Relaxed structures from a DFT study of a C vacancy near the interface of SiO2 on the polar faces of 4H-SiC

They can include metastable forms and reference structures, such as a clean host or a free molecule. Learned potentials proposed many of the starting structures, and made any amorphous part.

A periodic cell (C90H8O63Si120, charge -1, net moment 1 μB), relaxed in HSE06:
281
Lattice="11.0972 0 0 -0.4268 11.089 0 -0.8096 0.6209 25.9901" pbc="T T T"
C 4.035 4.629 0.508
C 3.14 7.616 0.634
C 4.91 1.624 0.655
C 0.942 5.292 0.733
C 6.13 6.851 0.711
C 8.238 9.028 0.722
C 10.818 0.106 0.777
C 7.932 1.04 0.756
C 1.86 2.375 0.764
C 9.985 3.043 0.807
C 7.001 3.874 0.805
C 9.153 6.056 0.818
C 0.146 8.281 0.808
C 5.277 9.808 0.789
C 2.288 10.552 0.763
Si 3.602 2.892 1.239
Si 2.725 5.843 1.183
Si 5.709 5.119 1.313
Si 4.851 8.075 1.34
Si 1.86 8.81 1.346
Si 6.998 10.322 1.305
Si 1.428 0.655 1.386
Si 6.564 2.159 1.387
Si 0.581 3.571 1.4
Si 8.707 4.308 1.414
Si -0.257 6.575 1.447
Si 7.825 7.313 1.367
Si 9.949 9.494 1.395
Si 4.005 11.033 1.371
Si 9.602 1.357 1.52
C 2.726 5.834 3.127
C 3.597 2.897 3.153
C 5.702 5.101 3.208
C 7.848 7.31 3.244
C 4.856 8.058 3.21
C 1.867 8.793 3.221
C 6.99 10.309 3.223
C 3.993 11.024 3.24
C 1.43 0.661 3.252
C 9.567 1.379 3.348
C 6.555 2.128 3.271
C 0.593 3.602 3.27
C 8.705 4.342 3.28
C -0.253 6.561 3.294
C 9.964 9.516 3.27
Si 3.146 1.18 3.841
Si 2.319 4.116 3.829
Si 4.424 6.334 3.834
Si 3.573 9.284 3.849
Si 6.104 0.408 3.921
Si 0.178 1.889 3.929
Si 8.261 2.617 3.918
Si 5.28 3.377 3.862
Si 10.417 4.833 3.904
Si 7.412 5.586 3.87
Si 1.469 7.06 3.852
Si 9.555 7.797 3.899
Si 6.562 8.563 3.852
Si 0.59 10.02 3.883
Si 8.688 10.743 3.922
C 3.122 1.199 5.705
C 2.326 4.12 5.736
C 4.44 6.334 5.733
C 1.467 7.052 5.736
C 6.568 8.558 5.745
C 3.568 9.245 5.704
C 6.056 0.382 5.845
C 0.16 1.898 5.792
C 8.252 2.613 5.793
C 5.29 3.373 5.755
C 10.417 4.84 5.776
C 7.425 5.59 5.755
C 9.566 7.803 5.774
C 0.601 10.027 5.769
C 8.68 10.749 5.796
Si 1.455 0.682 6.394
Si 9.551 1.39 6.4
Si 6.532 2.11 6.418
Si 3.594 2.88 6.395
Si 0.623 3.624 6.383
Si 8.704 4.348 6.386
Si 5.714 5.102 6.373
Si 2.749 5.838 6.385
Si -0.232 6.571 6.373
Si 7.849 7.325 6.371
Si 4.863 8.065 6.377
Si 1.889 8.775 6.377
Si 9.991 9.533 6.403
Si 6.961 10.272 6.431
Si 3.812 10.958 6.45
C -0.196 6.598 8.244
C 7.873 7.339 8.243
C 1.52 0.69 8.266
C 9.59 1.389 8.268
C 6.572 2.112 8.291
C 3.629 2.888 8.29
C 0.652 3.638 8.256
C 8.735 4.359 8.259
C 5.739 5.112 8.252
C 2.772 5.845 8.277
C 4.903 8.068 8.269
C 1.951 8.812 8.25
C 10.025 9.544 8.279
C 7.005 10.284 8.312
Si 2.608 10.611 8.664
Si 10.053 3.108 8.847
Si 6.992 3.849 8.849
Si 9.179 6.124 8.824
Si 7.881 0.917 8.931
Si 1.933 2.408 8.909
Si 4.048 4.606 8.916
Si 1.068 5.356 8.902
Si 6.176 6.84 8.891
Si 3.209 7.578 8.899
Si 0.243 8.332 8.884
Si 8.306 9.056 8.91
Si -0.613 11.27 8.897
Si 4.875 1.6 9.033
Si 5.282 9.82 9.003
C 10.082 3.103 10.707
C 7.017 3.86 10.697
C 9.195 6.134 10.671
C 2.43 10.557 10.699
C 7.909 0.93 10.841
C 1.945 2.429 10.818
C 4.067 4.622 10.824
C 1.081 5.354 10.811
C 6.197 6.836 10.79
C 3.233 7.575 10.807
C 0.24 8.316 10.773
C 8.335 9.054 10.802
C -0.62 11.283 10.787
C 4.926 1.691 10.947
C 5.367 9.777 10.893
Si 8.765 4.367 11.09
Si 1.546 0.677 11.35
Si 9.628 1.43 11.443
Si 0.638 3.631 11.442
Si 5.8 5.101 11.391
Si 2.795 5.859 11.44
Si -0.219 6.582 11.379
Si 7.914 7.309 11.385
Si 1.96 8.842 11.354
Si 10.058 9.554 11.38
Si 6.648 2.184 11.477
Si 3.632 2.923 11.514
Si 4.937 8.062 11.476
Si 7.066 10.284 11.46
Si 4.07 11.014 11.484
C 8.776 4.349 12.815
C 1.527 0.686 13.23
C 1.926 8.821 13.248
C 5.852 5.091 13.277
C 2.816 5.871 13.349
C -0.246 6.548 13.282
C 7.937 7.279 13.283
C 10.057 9.569 13.253
C 7.065 10.291 13.349
C 9.625 1.46 13.422
C 6.669 2.19 13.41
C 0.599 3.637 13.397
C 4.952 8.058 13.42
C 4.058 10.991 13.415
C 3.61 2.941 13.477
Si 10.236 4.807 13.832
Si 7.677 5.446 13.79
Si 9.636 7.826 13.834
Si 0.664 10.059 13.849
Si 8.403 2.892 13.878
Si 4.583 6.305 13.922
Si 1.462 7.099 13.86
Si 8.775 10.785 13.929
Si 6.207 0.438 13.972
Si 3.198 1.158 13.956
Si 0.269 1.878 13.962
Si 5.383 3.424 13.966
Si 2.274 4.211 14.034
Si 6.699 8.534 13.961
Si 3.589 9.229 14.023
C 8.771 4.423 15.13
H 1.307 7.191 15.308
O 9.581 7.951 15.468
O 0.71 10.217 15.5
O 6.084 0.442 15.592
O 2.979 1.038 15.589
O 0.455 1.656 15.63
O 5.538 3.636 15.602
O 4.801 6.163 15.557
O 7.031 8.566 15.595
O 3.338 8.946 15.644
O 8.786 10.518 15.563
O 2.002 4.503 15.652
Si 8.529 9.007 16.115
Si 1.553 0.545 16.195
H 8.761 4.467 16.216
Si 5.194 4.918 16.52
Si 6.225 0.762 17.147
H 10.399 1.759 17.066
Si 2.408 5.144 17.085
O 2.45 6.758 17.09
Si 3.08 8.254 17.096
O 7.454 1.788 17.331
O 3.885 4.576 17.406
O 4.892 1.479 17.743
O 6.271 5.282 17.664
O 8.778 8.944 17.687
O 4.534 8.203 17.792
O 1.224 11.49 17.802
O 10.027 1.562 17.935
O 6.069 10.426 17.88
O 2.079 9.097 18.055
O 1.512 4.599 18.319
Si 8.617 2.163 18.383
O 8.717 3.783 18.522
Si 5.577 9.081 18.636
O 8.946 6.481 18.715
Si 8.393 7.992 18.926
Si 1.477 10.322 18.922
O 6.784 8.083 19.032
Si 4.548 2.226 19.141
O 2.986 2.612 19.277
Si 5.871 5.045 19.253
O 5.471 3.495 19.43
Si 8.689 5.078 19.492
Si 1.882 3.721 19.642
H 4.827 5.948 19.728
O 0.074 10.024 19.659
O 8.189 1.457 19.776
O 4.865 9.557 19.992
O 7.214 5.234 20.139
O 2.513 10.663 20.143
O 0.524 3.019 20.177
O 4.957 1.167 20.28
O 9.048 8.597 20.257
O 9.778 4.855 20.657
Si 4.057 10.769 20.662
Si 10.093 9.688 20.814
O 2.429 4.664 20.871
Si 8.674 1.161 21.28
Si -0.516 3.597 21.289
O 9.248 10.974 21.313
O 9.546 2.456 21.732
O 1.031 6.686 21.764
O -0.249 9.002 22.072
O 7.345 0.937 22.2
Si 1.649 5.243 22.175
O 4.512 10.687 22.214
O 0.416 4.205 22.486
Si 0.174 7.621 22.77
Si 5.615 11.536 23.062
O 9.948 6.781 23.225
O 2.527 5.499 23.506
O 5.21 1.579 23.828
O 8.809 4.449 24.128
O 1.126 7.902 24.05
O 4.089 3.694 24.239
O 9.713 2.02 24.336
O 5.059 5.988 24.321
O 3.909 8.176 24.287
O 6.645 8.252 24.305
O 2.344 10.103 24.341
O 6.149 10.659 24.294
O -0.028 11.258 24.348
O 2.617 1.566 24.374
O 8.687 10.365 24.363
Si 9.562 5.867 24.496
Si 3.662 5.17 24.621
Si 4.065 2.197 24.763
Si 5.293 7.508 24.841
Si 2.414 8.553 24.782
Si 7.285 9.676 24.86
Si 1.474 11.316 24.917
Si 9.602 11.623 24.912
Si 8.764 3.113 25.079
O -0.126 5.665 25.31
O 7.41 2.14 25.368
O 8.515 6.744 25.373
H 0.966 3.009 25.661
H 6.221 4.47 25.702
H -0.696 8.857 25.705
H 4.45 10.444 25.687

A periodic cell (C90H8O63Si120, charge -2), relaxed in HSE06:
281
Lattice="11.0972 0 0 -0.4268 11.089 0 -0.8096 0.6209 25.9901" pbc="T T T"
C 4.076 4.61 0.515
C 3.183 7.599 0.63
C 7.985 1.026 0.734
C 4.952 1.615 0.651
C 0.987 5.277 0.737
C 6.174 6.839 0.7
C 8.292 9.008 0.699
C 10.872 0.091 0.778
C 1.907 2.358 0.779
C 10.036 3.033 0.802
C 7.055 3.874 0.773
C 9.2 6.047 0.814
C 0.194 8.264 0.801
C 5.324 9.795 0.773
C 2.335 10.537 0.764
Si 2.768 5.827 1.192
Si 3.647 2.871 1.261
Si 5.757 5.107 1.306
Si 4.895 8.064 1.336
Si 1.904 8.793 1.349
Si 7.053 10.303 1.278
Si 1.483 0.638 1.407
Si 6.62 2.161 1.354
Si 0.629 3.556 1.412
Si 8.755 4.3 1.407
Si 7.87 7.301 1.361
Si 9.999 9.476 1.391
Si 4.054 11.02 1.369
Si 9.652 1.344 1.516
Si -0.21 6.562 1.452
C 2.767 5.814 3.129
C 6.618 2.141 3.222
C 3.645 2.867 3.177
C 5.747 5.089 3.195
C 7.89 7.301 3.234
C 4.897 8.045 3.201
C 1.912 8.777 3.219
C 7.059 10.29 3.175
C 4.061 11.007 3.23
C 1.498 0.64 3.277
C 9.627 1.368 3.34
C 0.642 3.583 3.279
C 8.755 4.338 3.269
C -0.208 6.548 3.296
C 10.017 9.498 3.261
Si 6.202 0.415 3.846
Si 2.368 4.093 3.846
Si 4.465 6.319 3.831
Si 6.602 8.557 3.842
Si 3.224 1.137 3.893
Si 0.24 1.865 3.945
Si 8.319 2.612 3.902
Si 5.333 3.365 3.857
Si 10.465 4.819 3.909
Si 7.453 5.577 3.866
Si 1.513 7.047 3.863
Si 9.595 7.784 3.901
Si 3.617 9.273 3.852
Si 0.637 9.999 3.896
Si 8.743 10.729 3.909
C 6.228 0.419 5.69
C 5.338 3.362 5.747
C 2.375 4.081 5.748
C 7.455 5.584 5.748
C 4.465 6.316 5.716
C 1.503 7.039 5.747
C 6.59 8.561 5.728
C 3.603 9.245 5.699
C 3.247 1.109 5.796
C 0.242 1.861 5.81
C 8.327 2.619 5.772
C 10.464 4.823 5.778
C 9.592 7.789 5.774
C 0.636 10 5.78
C 8.746 10.737 5.773
Si 1.54 0.625 6.435
Si 9.607 1.374 6.395
Si 6.61 2.12 6.385
Si 3.655 2.833 6.418
Si 0.668 3.597 6.396
Si 8.743 4.35 6.383
Si 5.737 5.099 6.369
Si 2.78 5.812 6.39
Si -0.208 6.558 6.381
Si 7.858 7.329 6.366
Si 4.873 8.055 6.378
Si 1.921 8.769 6.399
Si 10.019 9.518 6.41
Si 7.02 10.285 6.405
Si 4.155 10.911 6.435
C 5.722 5.141 8.246
C -0.231 6.561 8.249
C 7.835 7.356 8.232
C 4.822 8.128 8.235
C 1.555 0.617 8.315
C 9.612 1.388 8.26
C 6.637 2.184 8.256
C 3.666 2.813 8.309
C 0.671 3.599 8.269
C 8.745 4.374 8.253
C 2.76 5.805 8.281
C 1.844 8.731 8.278
C 9.979 9.534 8.288
C 6.942 10.339 8.261
Si 4.868 10.205 8.713
Si 10.053 3.104 8.847
Si 6.998 3.891 8.831
Si 9.141 6.132 8.818
Si 7.877 0.928 8.893
Si 1.954 2.357 8.935
Si 4.046 4.574 8.917
Si 1.052 5.331 8.907
Si 6.106 6.915 8.866
Si 3.176 7.561 8.893
Si 0.162 8.286 8.897
Si 8.208 9.098 8.882
Si -0.629 11.252 8.908
Si 5 1.554 9.014
Si 2.436 10.401 8.983
C 10.041 3.109 10.709
C 6.971 3.879 10.685
C 9.138 6.142 10.668
C 7.859 0.953 10.815
C 1.904 2.412 10.846
C 4.021 4.627 10.825
C 1.034 5.35 10.819
C 6.131 6.87 10.769
C 3.159 7.583 10.811
C 0.161 8.303 10.792
C 8.253 9.076 10.782
C 5.236 9.852 10.793
C -0.686 11.288 10.801
C 2.276 10.526 10.878
C 4.875 1.701 10.95
Si 8.718 4.374 11.083
Si 1.448 0.679 11.425
Si 9.564 1.438 11.437
Si 0.595 3.628 11.45
Si 5.753 5.128 11.37
Si 2.748 5.864 11.439
Si -0.28 6.573 11.385
Si 7.848 7.331 11.36
Si 4.866 8.132 11.408
Si 1.864 8.808 11.431
Si 9.977 9.557 11.377
Si 6.945 10.309 11.386
Si 6.594 2.196 11.461
Si 3.595 2.926 11.516
Si 3.993 11.025 11.5
C 8.724 4.356 12.81
C 1.448 0.7 13.291
C 5.798 5.106 13.262
C -0.307 6.546 13.291
C 7.875 7.292 13.265
C 1.849 8.801 13.315
C 9.989 9.575 13.256
C 6.99 10.304 13.307
C 9.562 1.471 13.426
C 6.613 2.203 13.401
C 0.545 3.643 13.416
C 2.762 5.875 13.353
C 4.889 8.081 13.39
C 3.989 11.007 13.441
C 3.559 2.947 13.487
Si 10.175 4.812 13.835
Si 7.62 5.46 13.773
Si 9.57 7.831 13.823
Si 8.34 2.901 13.87
Si 4.533 6.327 13.899
Si 1.397 7.079 13.894
Si 6.632 8.552 13.929
Si 0.591 10.06 13.884
Si 8.696 10.792 13.905
Si 6.148 0.448 13.958
Si 3.136 1.171 13.978
Si 0.196 1.891 13.995
Si 5.333 3.438 13.953
Si 2.228 4.215 14.038
Si 3.534 9.237 14.027
C 8.706 4.434 15.125
H 1.235 7.117 15.344
O 4.761 6.187 15.542
O 9.511 7.955 15.461
O 0.639 10.227 15.539
O 8.707 10.528 15.546
O 6.067 0.456 15.587
O 2.916 1.061 15.616
O 5.501 3.657 15.593
O 6.962 8.578 15.572
O 0.384 1.674 15.669
O 1.974 4.508 15.666
O 3.309 8.959 15.66
Si 8.458 9.016 16.094
Si 1.492 0.562 16.214
H 8.689 4.48 16.21
Si 5.166 4.945 16.5
Si 6.206 0.764 17.139
H 10.372 1.763 17.064
Si 2.388 5.158 17.088
O 2.423 6.772 17.112
Si 3.062 8.265 17.105
O 7.425 1.798 17.346
O 3.87 4.602 17.409
O 6.25 5.308 17.646
O 4.869 1.47 17.745
O 8.721 8.954 17.67
O 4.517 8.204 17.801
O 1.192 11.507 17.823
O 10.003 1.573 17.938
O 6.054 10.428 17.876
O 2.077 9.115 18.076
O 1.501 4.614 18.332
Si 8.596 2.172 18.385
O 8.698 3.793 18.526
Si 5.559 9.089 18.638
O 8.93 6.495 18.717
Si 8.369 8.007 18.918
Si 1.468 10.341 18.933
Si 4.538 2.234 19.133
O 6.761 8.091 19.052
Si 5.853 5.058 19.231
O 2.977 2.62 19.274
O 5.465 3.503 19.404
Si 8.671 5.09 19.491
Si 1.877 3.73 19.645
H 4.806 5.95 19.718
O 0.069 10.027 19.669
O 8.182 1.469 19.785
O 4.845 9.576 19.99
O 7.192 5.247 20.127
O 0.517 3.034 20.182
O 9.035 8.614 20.245
O 2.501 10.69 20.159
O 4.949 1.189 20.286
O 9.76 4.866 20.659
Si 4.049 10.79 20.668
Si 10.086 9.691 20.817
O 2.438 4.659 20.879
Si 8.679 1.171 21.283
Si -0.522 3.615 21.291
O 9.251 10.982 21.318
O 9.546 2.468 21.736
O 1.061 6.695 21.762
O -0.254 8.996 22.068
O 7.353 0.944 22.202
Si 1.663 5.246 22.182
O 4.519 10.701 22.215
O 0.414 4.223 22.484
Si 0.199 7.625 22.769
Si 5.634 11.529 23.069
O 9.985 6.772 23.226
O 2.541 5.491 23.515
O 5.243 1.568 23.85
O 1.158 7.914 24.04
O 8.862 4.436 24.121
O 4.106 3.683 24.224
O 9.788 2.014 24.336
O 5.081 5.975 24.311
O 3.946 8.164 24.275
O 6.683 8.233 24.286
O 2.394 10.096 24.343
O 8.723 10.368 24.348
O 6.184 10.633 24.276
O 0.016 11.227 24.345
O 2.645 1.556 24.372
Si 9.608 5.856 24.499
Si 3.686 5.157 24.625
Si 4.088 2.192 24.77
Si 5.33 7.495 24.833
Si 2.454 8.544 24.782
Si 7.329 9.657 24.844
Si 1.514 11.301 24.923
Si 9.653 11.61 24.914
Si 8.827 3.101 25.076
O 7.479 2.121 25.346
O -0.08 5.659 25.311
O 8.557 6.734 25.368
H 1.015 2.986 25.676
H 6.284 4.494 25.67
H -0.646 8.835 25.699
H 4.483 10.427 25.672

A periodic cell (C90H8O63Si120, charge -2), relaxed in HSE06:
281
Lattice="11.0972 0 0 -0.4268 11.089 0 -0.8096 0.6209 25.9901" pbc="T T T"
C 4.062 4.663 0.504
C 4.938 1.66 0.643
C 3.171 7.653 0.64
C 7.965 1.072 0.73
C 0.975 5.325 0.737
C 6.157 6.89 0.713
C 8.282 9.051 0.703
C 10.849 0.135 0.766
C 1.887 2.407 0.759
C 10.017 3.077 0.796
C 7.037 3.923 0.777
C 9.191 6.094 0.816
C 0.192 8.314 0.819
C 5.309 9.841 0.781
C 2.32 10.586 0.761
Si 3.629 2.925 1.239
Si 2.756 5.88 1.193
Si 5.739 5.156 1.311
Si 7.04 10.348 1.277
Si 1.457 0.686 1.385
Si 6.601 2.207 1.352
Si 0.611 3.603 1.402
Si 8.74 4.347 1.405
Si 7.859 7.346 1.365
Si 4.879 8.117 1.356
Si 1.903 8.849 1.369
Si 9.988 9.522 1.392
Si 4.039 11.069 1.367
Si 9.633 1.388 1.508
Si -0.218 6.61 1.457
C 3.622 2.933 3.145
C 2.756 5.876 3.132
C 1.461 0.69 3.245
C 6.599 2.185 3.22
C 5.728 5.141 3.2
C 7.881 7.343 3.239
C 4.88 8.108 3.231
C 1.919 8.839 3.248
C 7.046 10.331 3.174
C 4.041 11.072 3.229
C 9.604 1.411 3.331
C 0.621 3.635 3.267
C 8.741 4.384 3.265
C -0.212 6.599 3.302
C 10.006 9.543 3.264
Si 6.189 0.456 3.844
Si 3.176 1.213 3.839
Si 5.309 3.408 3.849
Si 2.345 4.155 3.832
Si 4.453 6.376 3.846
Si 6.597 8.599 3.848
Si 0.213 1.919 3.929
Si 8.3 2.657 3.895
Si 10.449 4.869 3.907
Si 7.439 5.617 3.866
Si 1.508 7.107 3.877
Si 9.586 7.828 3.903
Si 3.62 9.361 3.903
Si 0.625 10.054 3.895
Si 8.73 10.773 3.907
C 6.22 0.442 5.688
C 3.151 1.224 5.692
C 5.309 3.393 5.735
C 2.342 4.164 5.725
C 7.441 5.611 5.747
C 4.459 6.384 5.742
C 6.6 8.586 5.738
C 0.198 1.921 5.792
C 8.304 2.655 5.758
C 10.444 4.877 5.776
C 1.508 7.118 5.766
C 9.588 7.826 5.776
C 3.631 9.386 5.801
C 0.628 10.054 5.779
C 8.737 10.77 5.776
Si 1.485 0.695 6.411
Si 9.577 1.414 6.39
Si 6.592 2.138 6.379
Si 3.597 2.901 6.391
Si 0.644 3.651 6.386
Si 8.726 4.372 6.381
Si 5.723 5.12 6.367
Si 2.769 5.87 6.399
Si -0.204 6.605 6.384
Si 7.865 7.341 6.371
Si 4.889 8.124 6.403
Si 1.938 8.856 6.424
Si 10.022 9.549 6.41
Si 7.024 10.299 6.402
Si 4.076 11.186 6.427
C 6.537 2.044 8.227
C 5.713 5.101 8.24
C 7.862 7.322 8.24
C 1.406 0.691 8.291
C 9.561 1.396 8.255
C 3.594 2.807 8.25
C 0.632 3.644 8.257
C 8.706 4.341 8.251
C 2.773 5.845 8.29
C -0.205 6.598 8.254
C 4.896 8.129 8.288
C 1.954 8.861 8.305
C 10.032 9.528 8.287
C 7.09 10.258 8.284
Si 4.733 1.05 8.674
Si 10.03 3.102 8.839
Si 6.933 3.778 8.816
Si 9.158 6.101 8.821
Si 7.856 0.909 8.892
Si 1.905 2.394 8.902
Si 4.031 4.525 8.896
Si 1.059 5.351 8.905
Si 6.152 6.839 8.89
Si 3.21 7.597 8.926
Si 0.235 8.326 8.907
Si 8.321 9.031 8.901
Si -0.688 11.271 8.904
Si 5.358 9.916 8.986
Si 2.357 10.668 8.982
C 10.043 3.073 10.702
C 6.963 3.801 10.67
C 9.154 6.092 10.669
C 7.869 0.89 10.815
C 1.892 2.381 10.82
C 4.03 4.563 10.809
C 1.047 5.323 10.816
C 6.161 6.796 10.787
C 3.194 7.549 10.835
C 0.191 8.273 10.798
C 8.299 9.018 10.801
C -0.683 11.256 10.802
C 4.851 1.559 10.864
C 5.328 9.737 10.896
C 2.289 10.492 10.876
Si 8.708 4.32 11.07
Si 1.455 0.653 11.421
Si 9.568 1.403 11.438
Si 6.551 2.1 11.4
Si 3.611 2.826 11.449
Si 0.599 3.595 11.44
Si 5.759 5.049 11.366
Si 2.768 5.81 11.435
Si -0.265 6.537 11.385
Si 7.875 7.274 11.379
Si 1.887 8.775 11.435
Si 10.011 9.523 11.392
Si 7.022 10.251 11.45
Si 4.908 8.03 11.476
Si 4.013 10.962 11.502
C 8.723 4.309 12.798
C 1.459 0.657 13.286
C 5.806 5.046 13.258
C 2.778 5.823 13.349
C -0.295 6.502 13.292
C 7.893 7.241 13.283
C 1.869 8.755 13.319
C 10.012 9.532 13.269
C 7.023 10.254 13.346
C 9.572 1.429 13.427
C 6.608 2.141 13.366
C 0.553 3.6 13.406
C 4.913 8.016 13.428
C 4.008 10.936 13.444
C 3.571 2.887 13.452
Si 8.334 2.849 13.849
Si 10.179 4.761 13.824
Si 7.625 5.405 13.774
Si 9.59 7.785 13.836
Si 5.335 3.373 13.934
Si 4.546 6.26 13.911
Si 1.414 7.028 13.892
Si 0.613 10.018 13.887
Si 8.726 10.753 13.928
Si 6.16 0.401 13.961
Si 3.155 1.12 13.962
Si 0.209 1.852 13.991
Si 2.246 4.158 14.02
Si 6.658 8.499 13.96
Si 3.549 9.181 14.044
C 8.707 4.376 15.114
H 1.255 7.07 15.343
O 9.54 7.914 15.474
O 0.663 10.189 15.54
O 6.077 0.423 15.59
O 2.938 1.021 15.602
O 5.501 3.583 15.578
O 4.772 6.115 15.551
O 6.994 8.535 15.599
O 8.745 10.491 15.566
O 0.402 1.635 15.666
O 1.998 4.452 15.652
O 3.319 8.906 15.674
Si 8.492 8.979 16.112
Si 1.516 0.526 16.208
H 8.692 4.419 16.199
Si 5.176 4.865 16.498
Si 6.209 0.74 17.141
H 10.386 1.721 17.062
Si 2.403 5.1 17.079
O 2.445 6.715 17.113
Si 3.068 8.214 17.118
O 7.435 1.769 17.342
O 3.879 4.531 17.41
O 6.262 5.233 17.638
O 4.877 1.458 17.742
O 8.754 8.931 17.687
O 4.521 8.169 17.82
O 1.221 11.47 17.817
O 10.014 1.544 17.938
O 6.045 10.405 17.887
O 2.071 9.06 18.082
O 1.505 4.562 18.319
Si 8.606 2.15 18.378
O 8.716 3.771 18.515
Si 5.566 9.059 18.647
O 8.942 6.473 18.717
Si 8.386 7.983 18.929
Si 1.476 10.301 18.929
O 6.777 8.068 19.048
Si 4.542 2.204 19.14
Si 5.862 5.018 19.228
O 2.981 2.587 19.298
O 5.465 3.471 19.434
Si 8.682 5.065 19.484
Si 1.879 3.703 19.648
H 4.819 5.926 19.695
O 0.068 10.014 19.659
O 8.183 1.46 19.781
O 4.862 9.535 20.01
O 7.202 5.218 20.119
O 0.522 3.008 20.193
O 2.51 10.643 20.156
O 4.958 1.145 20.277
O 9.046 8.589 20.261
O 9.768 4.847 20.653
Si 4.056 10.752 20.672
Si 10.089 9.684 20.814
O 2.428 4.659 20.868
Si 8.675 1.162 21.28
Si -0.518 3.6 21.295
O 9.244 10.972 21.308
O 9.545 2.455 21.738
O 1.055 6.701 21.761
O -0.237 9.015 22.07
O 7.346 0.941 22.196
Si 1.657 5.25 22.173
O 4.517 10.686 22.224
O 0.415 4.223 22.484
Si 0.205 7.641 22.77
Si 5.621 11.543 23.066
O 9.981 6.802 23.222
O 2.54 5.505 23.501
O 5.22 1.593 23.822
O 1.162 7.931 24.043
O 8.844 4.483 24.12
O 4.125 3.725 24.23
O 9.761 2.057 24.332
O 5.072 6.027 24.313
O 3.935 8.214 24.285
O 6.672 8.274 24.294
O 2.368 10.136 24.338
O 8.71 10.405 24.341
O 6.17 10.676 24.296
O 0 11.279 24.34
O 2.633 1.601 24.366
Si 9.597 5.898 24.501
Si 3.683 5.198 24.62
Si 4.083 2.228 24.759
Si 5.316 7.543 24.843
Si 2.442 8.589 24.789
Si 7.319 9.697 24.849
Si 1.498 11.348 24.918
Si 9.632 11.653 24.905
Si 8.802 3.146 25.071
O 7.449 2.172 25.341
O -0.09 5.702 25.311
O 8.556 6.786 25.37
H 0.99 3.04 25.656
H 6.261 4.543 25.674
H -0.631 8.89 25.715
H 4.466 10.463 25.68
